Relaxed crystal structures

Al2SnTe (I-42d), relaxed in HSE06:
{"group": "I-42d", "cell": {"a": 6.223, "c": 12.517}, "sites": [["Al", "8d", 0.2338, 0.25, 0.125], ["Sn", "4a", 0, 0, 0], ["Te", "4b", 0, 0, 0.5]]}

Al2GeTe (I-42d), relaxed in HSE06:
{"group": "I-42d", "cell": {"a": 5.983, "c": 11.97}, "sites": [["Al", "8d", 0.2083, 0.25, 0.125], ["Ge", "4a", 0, 0, 0], ["Te", "4b", 0, 0, 0.5]]}

AlGe2As (I-42d), relaxed in HSE06:
{"group": "I-42d", "cell": {"a": 5.753, "c": 11.449}, "sites": [["Ge", "8d", 0.2509, 0.25, 0.125], ["Al", "4a", 0, 0, 0], ["As", "4b", 0, 0, 0.5]]}

Al2SbAs (I-42d), relaxed in HSE06:
{"group": "I-42d", "cell": {"a": 5.928, "c": 11.813}, "sites": [["Al", "8d", 0.2245, 0.25, 0.125], ["As", "4a", 0, 0, 0], ["Sb", "4b", 0, 0, 0.5]]}

Al2SiTe (I-42d), relaxed in HSE06:
{"group": "I-42d", "cell": {"a": 5.953, "c": 11.91}, "sites": [["Al", "8d", 0.2052, 0.25, 0.125], ["Si", "4a", 0, 0, 0], ["Te", "4b", 0, 0, 0.5]]}

GaAlAs2 (I-42d), relaxed in HSE06:
{"group": "I-42d", "cell": {"a": 5.682, "c": 11.374}, "sites": [["As", "8d", 0.2496, 0.25, 0.125], ["Al", "4a", 0, 0, 0], ["Ga", "4b", 0, 0, 0.5]]}
